Relaxed structures from a DFT study of the coincidence interface of Rh(111) with N-terminated WC-type TaN(0001)

They can include metastable forms and reference structures, such as a clean host or a free molecule. Learned potentials proposed many of the starting structures, and made any amorphous part.

A periodic cell (N52Rh97Ta39), relaxed in r2SCAN with the first 42 atoms held:
188
Lattice="10.7495 0 0 -5.3747 9.3093 0 -5.3747 3.1031 22.7178" pbc="T T T"
Rh 5.819 4.534 0.838
Rh -2.296 9.214 0.838
Rh 3.083 9.156 0.838
Rh -3.663 6.798 0.911
Rh 4.41 6.927 0.911
Rh -4.89 9.18 0.911
Rh -0.845 2.148 0.964
Rh 7.188 2.095 0.956
Rh 1.842 2.267 0.962
Rh 4.507 2.311 0.956
Rh -2.266 4.424 0.962
Rh 0.41 4.532 1.009
Rh 3.103 4.636 0.964
Rh -1.026 6.811 0.964
Rh 1.656 6.903 0.962
Rh 0.286 9.19 0.956
Ta 5.364 3.093 20.688
Ta -2.479 3.802 20.667
Ta 0.41 4.532 20.699
Ta 3.282 5.258 20.658
Ta -4.564 5.951 20.655
Ta -1.654 6.655 20.658
Ta 1.223 7.398 20.667
Ta -6.622 8.13 20.655
Ta -3.706 8.823 20.655
Ta -0.821 9.541 20.688
Ta -8.687 10.27 20.688
Ta -5.771 10.991 20.658
Ta -2.888 11.704 20.667
N -5.826 4.811 21.796
N -2.947 5.473 21.789
N 2.905 6.968 21.789
N -4.964 7.635 21.758
N -2.087 8.3 21.796
N -6.979 9.793 21.796
N -4.101 10.463 21.789
N -0.821 3.292 21.887
N 2.099 4.085 21.887
N -0.047 6.218 21.887
N 0.832 9.041 21.896
N -1.27 11.221 21.896
N -9.081 11.952 21.896
Rh 0.444 1.417 3.116
Rh 3.115 1.433 3.101
Rh 5.779 1.417 3.118
Rh 8.489 1.402 3.11
Rh -0.926 3.733 3.126
Rh 7.127 3.722 3.095
Rh 1.757 3.767 3.121
Rh 4.44 3.775 3.102
Rh -2.3 6.046 3.119
Rh 0.385 6.076 3.126
Rh 3.077 6.122 3.094
Rh 5.768 6.067 3.075
Rh -3.606 8.395 3.088
Rh -0.963 8.392 3.115
Rh 1.721 8.411 3.097
Rh 4.437 8.42 3.08
Rh 4.426 5.301 5.238
Rh -2.292 2.964 5.267
Rh 0.417 2.962 5.277
Rh 3.094 2.962 5.28
Rh 5.768 2.964 5.259
Rh -3.641 5.304 5.271
Rh -0.943 5.305 5.285
Rh 1.768 5.309 5.266
Rh -4.968 7.619 5.272
Rh -2.291 7.628 5.29
Rh 0.391 7.628 5.298
Rh 3.09 7.627 5.276
Rh -6.317 9.938 5.268
Rh -3.624 9.941 5.29
Rh 1.735 9.942 5.269
Rh -0.949 9.95 5.286
Rh -0.938 2.168 7.408
Rh 7.104 2.164 7.419
Rh -2.298 4.513 7.444
Rh 0.438 4.549 7.395
Rh 3.081 4.516 7.449
Rh 5.72 4.536 7.399
Rh 4.413 6.834 7.429
Rh 1.757 2.18 7.473
Rh 4.419 2.177 7.488
Rh -3.637 6.831 7.481
Rh -0.949 6.836 7.496
Rh 1.735 6.849 7.471
Rh -4.971 9.157 7.451
Rh -2.282 9.158 7.495
Rh 0.393 9.163 7.486
Rh 3.081 9.165 7.451
Rh -0.79 3.739 9.411
Rh 6.919 3.71 9.426
Rh 0.372 1.384 9.616
Rh 5.751 1.394 9.645
Rh -2.313 1.46 9.648
Rh 1.773 3.696 9.647
Rh 3.1 6.016 9.642
Rh -6.324 8.345 9.591
Rh 1.768 8.376 9.639
Rh 3.071 1.384 9.708
Rh 4.383 3.705 9.679
Rh -4.976 6.042 9.659
Rh -2.289 6.083 9.694
Rh 0.419 6.075 9.715
Rh -3.636 8.39 9.652
Rh -0.923 8.401 9.694
Rh -2.322 3.68 11.229
Rh 0.198 3.022 11.731
Rh -6.364 9.739 11.702
Rh 1.786 5.158 11.839
Rh 3.103 7.477 11.811
Rh -5.009 7.634 11.799
Rh -2.28 7.784 11.836
Rh 1.698 9.878 11.761
Rh 5.952 2.99 11.878
Rh 4.472 5.207 11.86
Rh -3.767 9.992 11.873
Rh -0.939 10.036 11.918
Rh 3.01 2.902 11.985
Rh -3.675 5.528 12.05
Rh -0.878 5.54 12.034
Rh 0.516 7.652 11.962
Rh -2.089 2.198 12.964
N 4.105 1.936 13.644
N 0.836 9.079 13.638
N 2.111 4.125 13.681
N -0.023 6.248 13.723
N 6.925 2.71 13.755
N -0.702 3.37 13.794
N 4.941 4.813 13.753
N -2.879 5.451 13.823
N 2.918 6.999 13.751
N -4.948 7.651 13.786
N -2.083 8.303 13.751
N -6.881 9.73 13.77
N -4.12 10.485 13.769
Ta 2.487 2.411 14.882
Ta 5.327 3.112 14.895
Ta 0.46 4.581 14.903
Ta 3.3 5.287 14.895
Ta -4.55 5.966 14.907
Ta -1.638 6.679 14.932
Ta 1.243 7.436 14.886
Ta -6.605 8.105 14.92
Ta -3.685 8.837 14.894
Ta -0.817 9.558 14.86
Ta 2.05 10.257 14.923
Ta -2.463 3.828 14.996
Ta -5.733 11.003 14.971
N -3.722 2.615 16.403
N -0.814 3.349 16.43
N 2.071 4.078 16.382
N 4.958 4.777 16.388
N -2.893 5.487 16.422
N 0.008 6.212 16.392
N 2.889 6.942 16.393
N -4.953 7.638 16.396
N -2.052 8.362 16.385
N 0.819 9.077 16.37
N -7.035 9.804 16.405
N -4.102 10.513 16.401
N -1.238 11.228 16.366
Ta 5.374 3.104 17.791
Ta -2.479 3.818 17.812
Ta 0.419 4.541 17.801
Ta 3.305 5.261 17.783
Ta -4.55 5.967 17.788
Ta -1.649 6.685 17.794
Ta 1.238 7.406 17.785
Ta -6.617 8.127 17.786
Ta -3.709 8.835 17.781
Ta -0.826 9.554 17.782
Ta -8.686 10.266 17.796
Ta -5.777 10.986 17.801
Ta -2.884 11.705 17.784
N -0.813 3.343 19.203
N 2.066 4.068 19.195
N 4.953 4.769 19.181
N -2.898 5.476 19.182
N -0.003 6.202 19.197
N 2.879 6.937 19.174
N -4.96 7.641 19.167
N -2.057 8.356 19.181
N 0.818 9.074 19.204
N -7.031 9.795 19.185
N -4.11 10.51 19.176
N -1.235 11.223 19.203
N -9.1 11.927 19.21

A periodic cell (N52Rh97Ta39), relaxed in r2SCAN with the first 42 atoms held:
188
Lattice="10.7495 0 0 -5.3747 9.3093 0 -5.3747 3.1031 22.7178" pbc="T T T"
Rh 5.818 4.534 0.838
Rh -2.297 9.214 0.838
Rh 3.083 9.155 0.838
Rh -3.664 6.797 0.911
Rh 4.41 6.926 0.911
Rh -4.89 9.179 0.911
Rh -0.846 2.148 0.964
Rh 7.188 2.094 0.956
Rh 1.841 2.267 0.962
Rh 4.506 2.31 0.956
Rh -2.267 4.424 0.962
Rh 0.41 4.531 1.009
Rh 3.102 4.635 0.964
Rh -1.026 6.811 0.964
Rh 1.655 6.903 0.962
Rh 0.285 9.189 0.956
Ta 5.364 3.093 20.688
Ta -2.479 3.802 20.667
Ta 0.41 4.531 20.699
Ta 3.281 5.257 20.658
Ta -4.565 5.951 20.655
Ta -1.655 6.655 20.658
Ta 1.223 7.398 20.667
Ta -6.623 8.13 20.655
Ta -3.707 8.822 20.655
Ta -0.821 9.54 20.688
Ta -8.687 10.27 20.688
Ta -5.772 10.991 20.658
Ta -2.888 11.703 20.667
N -5.827 4.81 21.796
N -2.947 5.473 21.789
N 2.904 6.968 21.789
N -4.965 7.634 21.758
N -2.088 8.3 21.796
N -6.98 9.793 21.796
N -4.102 10.462 21.789
N -0.821 3.292 21.887
N 2.099 4.085 21.887
N -0.048 6.217 21.887
N 0.832 9.041 21.896
N -1.27 11.22 21.896
N -9.081 11.951 21.896
Rh 0.447 1.425 3.11
Rh 3.119 1.442 3.095
Rh 5.785 1.428 3.115
Rh 8.494 1.41 3.105
Rh -0.924 3.737 3.113
Rh 7.129 3.73 3.095
Rh 1.765 3.773 3.113
Rh 4.445 3.784 3.105
Rh -2.299 6.052 3.11
Rh 0.389 6.083 3.113
Rh 3.081 6.116 3.11
Rh 5.77 6.074 3.087
Rh -3.606 8.402 3.087
Rh -0.96 8.4 3.105
Rh 1.731 8.422 3.095
Rh 4.441 8.428 3.087
Rh -2.273 2.981 5.267
Rh 0.412 2.979 5.267
Rh 3.094 2.983 5.267
Rh 5.789 2.983 5.261
Rh -3.624 5.315 5.279
Rh -0.935 5.306 5.267
Rh 1.753 5.308 5.267
Rh 4.444 5.312 5.273
Rh -4.965 7.634 5.277
Rh -2.283 7.635 5.273
Rh 0.409 7.629 5.267
Rh 3.106 7.632 5.279
Rh -6.306 9.956 5.273
Rh -3.627 9.955 5.279
Rh -0.938 9.964 5.261
Rh 1.754 9.956 5.261
Rh -0.918 2.214 7.442
Rh 1.744 2.213 7.441
Rh 4.429 2.205 7.427
Rh 7.136 2.213 7.427
Rh -2.264 4.535 7.441
Rh 0.41 4.531 7.44
Rh 3.081 4.54 7.442
Rh 5.779 4.538 7.445
Rh -0.933 6.84 7.442
Rh 1.75 6.845 7.441
Rh -2.281 9.177 7.445
Rh 0.415 9.175 7.427
Rh 3.107 9.187 7.445
Rh -3.625 6.85 7.47
Rh 4.436 6.866 7.47
Rh -4.956 9.187 7.47
Rh 5.785 1.428 9.535
Rh 0.379 1.438 9.649
Rh -2.246 1.482 9.562
Rh 3.035 1.452 9.573
Rh -3.57 3.797 9.573
Rh 4.379 3.756 9.562
Rh -4.964 6.088 9.647
Rh -2.253 6.105 9.649
Rh 3.105 6.051 9.649
Rh 1.764 8.345 9.573
Rh -6.304 8.407 9.647
Rh -3.626 8.408 9.647
Rh -0.903 8.356 9.562
Rh 1.729 3.722 9.669
Rh -0.95 3.793 9.669
Rh 0.451 6.078 9.669
Rh 5.772 3.159 11.514
Rh -1.082 9.861 11.514
Rh 1.915 9.883 11.514
Rh 0.245 2.986 11.841
Rh 1.831 5.161 11.841
Rh -3.545 5.379 11.849
Rh -0.845 5.447 11.841
Rh 3.122 7.532 11.849
Rh -4.965 7.634 11.815
Rh -3.722 9.991 11.849
Rh 4.468 5.271 11.857
Rh -2.26 7.675 11.857
Rh -6.353 9.956 11.857
Rh 3.095 2.846 12.037
Rh -2.392 3.048 12.037
Rh 0.527 7.699 12.037
Rh 0.41 10.737 13.18
N 4.008 2.056 13.724
N -3.532 2.652 13.724
N -0.795 3.272 13.68
N 2.103 4.118 13.68
N -0.078 6.204 13.68
N 0.754 8.885 13.724
N 4.947 4.821 13.761
N -2.939 5.479 13.762
N 2.906 6.957 13.762
N -4.965 7.634 13.785
N -2.11 8.316 13.761
N -6.982 9.766 13.761
N -4.111 10.466 13.762
Ta 2.443 2.412 14.923
Ta -2.442 3.83 14.923
Ta 0.41 4.531 14.857
Ta 3.287 5.261 14.909
Ta -4.554 5.96 14.906
Ta -1.661 6.658 14.909
Ta 1.228 7.352 14.923
Ta -6.62 8.115 14.906
Ta -3.721 8.827 14.906
Ta -5.771 10.984 14.909
Ta 5.35 3.197 14.952
Ta -0.905 9.477 14.952
Ta 2.159 10.229 14.952
N -3.713 2.62 16.388
N -0.816 3.342 16.385
N 2.053 4.064 16.385
N 4.95 4.784 16.416
N -2.892 5.468 16.402
N -0.007 6.187 16.385
N 2.872 6.923 16.402
N -4.965 7.634 16.401
N -2.079 8.337 16.416
N 0.816 9.058 16.388
N -7.016 9.782 16.416
N -4.125 10.512 16.402
N -1.248 11.225 16.388
Ta 5.371 3.099 17.8
Ta -2.481 3.808 17.794
Ta 0.41 4.531 17.788
Ta 3.294 5.253 17.791
Ta -4.551 5.962 17.788
Ta -1.657 6.668 17.791
Ta 1.229 7.397 17.794
Ta -6.62 8.112 17.788
Ta -3.723 8.829 17.788
Ta -0.83 9.544 17.8
Ta -8.685 10.26 17.8
Ta -5.782 10.982 17.791
Ta -2.893 11.698 17.794
N -0.819 3.338 19.196
N 2.058 4.064 19.196
N 4.951 4.766 19.184
N -2.9 5.466 19.178
N -0.009 6.192 19.196
N 2.875 6.931 19.178
N -4.965 7.634 19.17
N -2.064 8.346 19.184
N 0.817 9.068 19.207
N -7.032 9.791 19.184
N -4.119 10.506 19.178
N -1.239 11.219 19.207
N -9.098 11.924 19.207

A slab (N52Rh96Ta39), relaxed in r2SCAN with the first 42 atoms held:
187
Lattice="10.7495 0 0 -5.3747 9.3093 0 0 0 34.0691" pbc="T T F"
Ta 4.553 0.23 13.547
Ta 7.437 0.96 13.547
Ta -0.397 1.681 13.516
Ta 2.486 2.393 13.525
Ta 5.363 3.092 13.547
Ta 8.27 3.801 13.525
Ta 3.281 5.257 13.516
Ta 6.184 5.95 13.513
Ta -1.655 6.654 13.516
Ta 1.222 7.397 13.525
Ta 4.126 8.129 13.513
Ta -3.707 8.822 13.513
Ta 0.41 4.53 13.558
N 1.273 1.152 14.648
N -2.947 5.472 14.648
N 2.904 6.967 14.648
N 5.784 7.633 14.617
N 9.144 0.483 14.654
N -0.821 3.291 14.745
N 2.099 4.084 14.745
N 4.922 4.809 14.654
N -0.048 6.216 14.745
N -2.088 8.299 14.654
N 4.104 1.91 14.754
N 7.043 2.641 14.754
N 0.832 9.04 14.754
Rh 3.083 2.948 16.414
Rh 8.453 3.007 16.414
Rh 0.443 7.636 16.414
Rh 7.085 0.59 16.487
Rh 9.723 0.604 16.541
Rh 1.655 0.696 16.538
Rh 4.409 0.719 16.487
Rh 0.285 2.982 16.532
Rh 5.859 2.972 16.487
Rh 1.813 5.197 16.532
Rh 4.529 5.25 16.541
Rh -0.869 5.412 16.532
Rh 7.216 5.369 16.538
Rh 3.108 7.526 16.538
Rh -2.273 7.738 16.541
Rh 5.784 7.633 16.585
N 9.091 0.472 6.662
N 1.236 1.189 6.661
N 4.13 1.905 6.668
N 7.025 2.621 6.668
N -0.83 3.337 6.666
N 2.063 4.053 6.666
N 4.958 4.768 6.662
N -2.897 5.485 6.661
N -0.003 6.201 6.666
N 2.89 6.917 6.661
N 5.784 7.633 6.655
N -2.071 8.35 6.662
N 0.823 9.065 6.668
Ta 4.546 0.233 7.679
Ta 7.438 0.952 7.679
Ta -0.418 1.668 7.673
Ta 2.475 2.38 7.676
Ta 5.369 3.097 7.679
Ta 8.265 3.817 7.676
Ta 0.41 4.53 7.682
Ta 3.302 5.244 7.673
Ta 6.198 5.962 7.668
Ta -1.655 6.678 7.673
Ta 1.239 7.394 7.676
Ta 4.131 8.111 7.668
Ta -3.724 8.827 7.668
N 9.09 0.478 9.25
N 1.241 1.191 9.248
N 4.954 4.765 9.25
N -2.897 5.48 9.248
N 2.886 6.919 9.248
N 5.784 7.633 9.242
N -2.065 8.348 9.25
N 4.133 1.904 9.256
N 7.023 2.619 9.256
N -0.828 3.339 9.255
N 2.061 4.054 9.255
N -0.003 6.198 9.255
N 0.822 9.068 9.256
Ta 4.545 0.234 10.641
Ta 7.437 0.951 10.641
Ta -0.413 1.668 10.631
Ta 2.48 2.384 10.636
Ta 5.371 3.097 10.641
Ta 8.265 3.811 10.636
Ta 0.41 4.53 10.646
Ta 3.3 5.249 10.631
Ta 6.196 5.959 10.624
Ta -1.658 6.674 10.631
Ta 1.233 7.396 10.636
Ta 4.129 8.114 10.624
Ta -3.721 8.827 10.624
N 9.09 0.48 12.038
N 1.254 1.195 12.031
N 4.952 4.764 12.038
N -2.901 5.467 12.031
N 2.876 6.93 12.031
N 5.784 7.633 12.02
N -2.064 8.347 12.038
N 4.136 1.909 12.065
N 7.026 2.614 12.065
N -0.822 3.335 12.054
N 2.061 4.062 12.054
N -0.01 6.194 12.054
N 0.817 9.068 12.065
Rh -0.959 2.197 18.706
Rh 1.728 2.211 18.697
Rh 4.438 2.217 18.682
Rh 7.142 2.198 18.682
Rh -2.258 4.548 18.697
Rh 0.41 4.53 18.718
Rh 3.115 4.512 18.706
Rh 5.816 4.527 18.712
Rh 1.759 6.832 18.697
Rh 4.452 6.842 18.725
Rh -3.614 6.875 18.725
Rh -0.927 6.883 18.706
Rh -4.984 9.183 18.725
Rh -2.291 9.214 18.712
Rh 0.399 9.176 18.682
Rh 3.079 9.159 18.712
Rh 0.404 1.431 20.896
Rh 3.1 1.427 20.895
Rh 5.784 1.427 20.887
Rh 8.465 1.433 20.888
Rh 1.751 3.749 20.889
Rh 4.439 3.746 20.888
Rh -0.938 3.76 20.889
Rh 7.126 3.752 20.895
Rh -2.272 6.085 20.896
Rh 0.416 6.082 20.889
Rh 3.097 6.076 20.896
Rh 5.787 6.076 20.907
Rh -3.618 8.414 20.907
Rh -0.926 8.412 20.888
Rh 1.752 8.412 20.895
Rh 4.435 8.41 20.907
Rh 7.127 0.649 23.096
Rh 1.752 0.654 23.099
Rh 4.44 0.653 23.096
Rh 9.816 0.652 23.098
Rh 0.411 2.981 23.104
Rh 3.097 2.982 23.098
Rh 5.787 2.979 23.096
Rh 8.475 2.977 23.098
Rh -0.933 5.304 23.104
Rh 1.751 5.306 23.104
Rh 4.44 5.306 23.098
Rh 7.131 5.305 23.099
Rh -2.278 7.633 23.098
Rh 0.407 7.632 23.098
Rh 3.095 7.631 23.099
Rh 5.784 7.633 23.102
Rh -0.934 2.202 25.28
Rh 1.756 2.204 25.28
Rh 4.442 2.204 25.278
Rh 7.128 2.201 25.278
Rh -2.278 4.528 25.28
Rh 0.41 4.53 25.282
Rh 3.098 4.531 25.28
Rh 5.785 4.529 25.278
Rh -3.62 6.856 25.279
Rh -0.935 6.858 25.28
Rh 1.751 6.859 25.28
Rh 4.439 6.858 25.279
Rh -4.964 9.186 25.279
Rh -2.276 9.186 25.278
Rh 0.408 9.186 25.278
Rh 3.096 9.186 25.278
Rh 0.41 1.427 27.432
Rh 3.097 1.427 27.432
Rh 5.784 1.427 27.432
Rh 8.472 1.428 27.431
Rh -0.934 3.755 27.434
Rh 1.753 3.754 27.434
Rh 4.44 3.754 27.431
Rh 7.129 3.755 27.432
Rh -2.278 6.082 27.432
Rh 0.41 6.081 27.434
Rh 3.097 6.082 27.432
Rh 5.784 6.082 27.43
Rh -3.621 8.408 27.43
Rh -0.933 8.408 27.431
Rh 1.754 8.409 27.432
Rh 4.442 8.41 27.43

A slab (N52Rh96Ta39), relaxed in r2SCAN with the first 42 atoms held:
187
Lattice="10.7495 0 0 -5.3747 9.3093 0 0 0 33.6144" pbc="T T F"
Ta -0.396 1.682 15.329
Ta 2.487 2.395 15.338
Ta 8.271 3.802 15.338
Ta 3.282 5.258 15.329
Ta 6.185 5.951 15.327
Ta -1.654 6.655 15.329
Ta 1.223 7.399 15.338
Ta 4.127 8.13 15.327
Ta -3.706 8.823 15.327
Ta 4.554 0.232 15.36
Ta 7.437 0.961 15.36
Ta 5.364 3.093 15.36
Ta 0.411 4.532 15.371
N 5.785 7.635 16.43
N 9.145 0.484 16.467
N 1.274 1.154 16.461
N 4.923 4.811 16.467
N -2.947 5.474 16.461
N 2.905 6.968 16.461
N -2.087 8.3 16.467
N 4.105 1.912 16.567
N 7.044 2.643 16.567
N -0.821 3.293 16.558
N 2.099 4.085 16.558
N -0.047 6.218 16.558
N 0.833 9.041 16.567
Rh 3.083 2.95 18.228
Rh 8.453 3.008 18.228
Rh 0.444 7.638 18.228
Rh 7.086 0.592 18.3
Rh 4.41 0.721 18.3
Rh 0.286 2.984 18.346
Rh 5.86 2.974 18.3
Rh 1.814 5.198 18.346
Rh -0.868 5.414 18.346
Rh 9.724 0.605 18.354
Rh 1.656 0.697 18.352
Rh 4.529 5.251 18.354
Rh 7.217 5.371 18.352
Rh 3.109 7.528 18.352
Rh 5.785 7.635 18.398
Rh -2.272 7.739 18.354
Rh 5.785 7.635 6.539
Rh 7.094 0.602 6.648
Rh 9.675 0.594 6.569
Rh 4.415 0.708 6.648
Rh 1.583 0.753 6.567
Rh 0.149 3.007 6.649
Rh 5.847 2.976 6.648
Rh 1.862 5.068 6.649
Rh 4.563 5.215 6.569
Rh 7.301 5.406 6.567
Rh -0.779 5.521 6.649
Rh 3.097 7.437 6.567
Rh -2.257 7.787 6.569
Rh 3.147 2.887 6.771
Rh 8.367 2.985 6.771
Rh 0.467 7.724 6.771
N 4.09 1.924 8.318
N 7.062 2.649 8.318
N 0.829 9.022 8.318
N 9.189 0.448 8.415
N 1.261 1.135 8.42
N -0.777 3.28 8.384
N 2.088 4.129 8.384
N 4.933 4.867 8.415
N -2.956 5.494 8.42
N -0.08 6.186 8.384
N 2.928 6.967 8.42
N 5.785 7.635 8.44
N -2.14 8.281 8.415
Ta 4.553 0.213 9.504
Ta 7.454 0.969 9.504
Ta 2.477 2.393 9.544
Ta 5.349 3.104 9.504
Ta 8.275 3.812 9.544
Ta 0.411 4.532 9.546
Ta 1.23 7.39 9.544
Ta -0.395 1.676 9.574
Ta 3.287 5.262 9.574
Ta 6.189 5.958 9.58
Ta -1.66 6.658 9.574
Ta 4.132 8.124 9.58
Ta -3.714 8.823 9.58
N 9.085 0.493 11.038
N 1.26 1.202 11.05
N 4.138 1.907 11.008
N 7.023 2.616 11.008
N -0.822 3.342 11.044
N 2.057 4.059 11.044
N 4.946 4.755 11.038
N -2.898 5.461 11.05
N -0.003 6.195 11.044
N 2.87 6.933 11.05
N -2.05 8.348 11.038
N 0.82 9.073 11.008
N 5.785 7.635 11.056
Ta 4.55 0.238 12.436
Ta 7.435 0.954 12.436
Ta -0.412 1.673 12.446
Ta 2.484 2.387 12.444
Ta 5.372 3.095 12.436
Ta 8.265 3.808 12.444
Ta 3.297 5.249 12.446
Ta 6.196 5.955 12.444
Ta -1.654 6.673 12.446
Ta 1.231 7.4 12.444
Ta 4.125 8.119 12.444
Ta -3.715 8.83 12.444
Ta 0.411 4.532 12.455
N 9.088 0.483 13.842
N 1.257 1.197 13.837
N 4.953 4.761 13.842
N -2.9 5.466 13.837
N 2.875 6.932 13.837
N 5.785 7.635 13.829
N -2.059 8.351 13.842
N 4.139 1.909 13.862
N 7.024 2.614 13.862
N -0.822 3.337 13.858
N 2.061 4.062 13.858
N -0.008 6.196 13.858
N 0.818 9.072 13.862
Rh -0.96 2.2 20.521
Rh 1.727 2.21 20.512
Rh 4.437 2.216 20.498
Rh 7.141 2.203 20.498
Rh 0.411 4.532 20.533
Rh 3.115 4.511 20.521
Rh 5.815 4.53 20.527
Rh -2.258 4.553 20.512
Rh 1.763 6.833 20.512
Rh 4.453 6.843 20.539
Rh -3.613 6.877 20.539
Rh -0.924 6.884 20.521
Rh -4.984 9.184 20.539
Rh -2.29 9.213 20.527
Rh 0.403 9.177 20.498
Rh 3.081 9.162 20.527
Rh 0.406 1.434 22.718
Rh 3.102 1.427 22.716
Rh 5.785 1.429 22.71
Rh 8.466 1.437 22.71
Rh 4.438 3.746 22.71
Rh -0.936 3.762 22.711
Rh 1.75 3.751 22.711
Rh 7.125 3.754 22.716
Rh -2.271 6.084 22.718
Rh 0.417 6.083 22.711
Rh 3.096 6.077 22.718
Rh 5.785 6.078 22.728
Rh -3.615 8.414 22.728
Rh -0.922 8.412 22.71
Rh 1.754 8.415 22.716
Rh 4.437 8.414 22.728
Rh 1.751 0.656 24.894
Rh 4.441 0.654 24.894
Rh 7.128 0.652 24.894
Rh 9.814 0.654 24.892
Rh 0.409 2.981 24.9
Rh 3.096 2.981 24.895
Rh 5.787 2.981 24.894
Rh 8.474 2.981 24.895
Rh -0.931 5.309 24.9
Rh 1.754 5.306 24.9
Rh 4.442 5.305 24.892
Rh 7.133 5.309 24.894
Rh -2.274 7.637 24.892
Rh 0.411 7.633 24.895
Rh 3.097 7.631 24.894
Rh 5.785 7.635 24.896
Rh 4.445 2.207 27.049
Rh 7.129 2.201 27.049
Rh 5.786 4.529 27.048
Rh -3.619 6.858 27.048
Rh 4.44 6.858 27.048
Rh -4.964 9.189 27.048
Rh -2.275 9.189 27.048
Rh 0.407 9.188 27.049
Rh 3.095 9.187 27.048
Rh -0.933 2.203 27.05
Rh 1.756 2.206 27.05
Rh -2.277 4.53 27.05
Rh 0.411 4.532 27.051
Rh 3.099 4.533 27.05
Rh -0.934 6.86 27.05
Rh 1.752 6.86 27.05
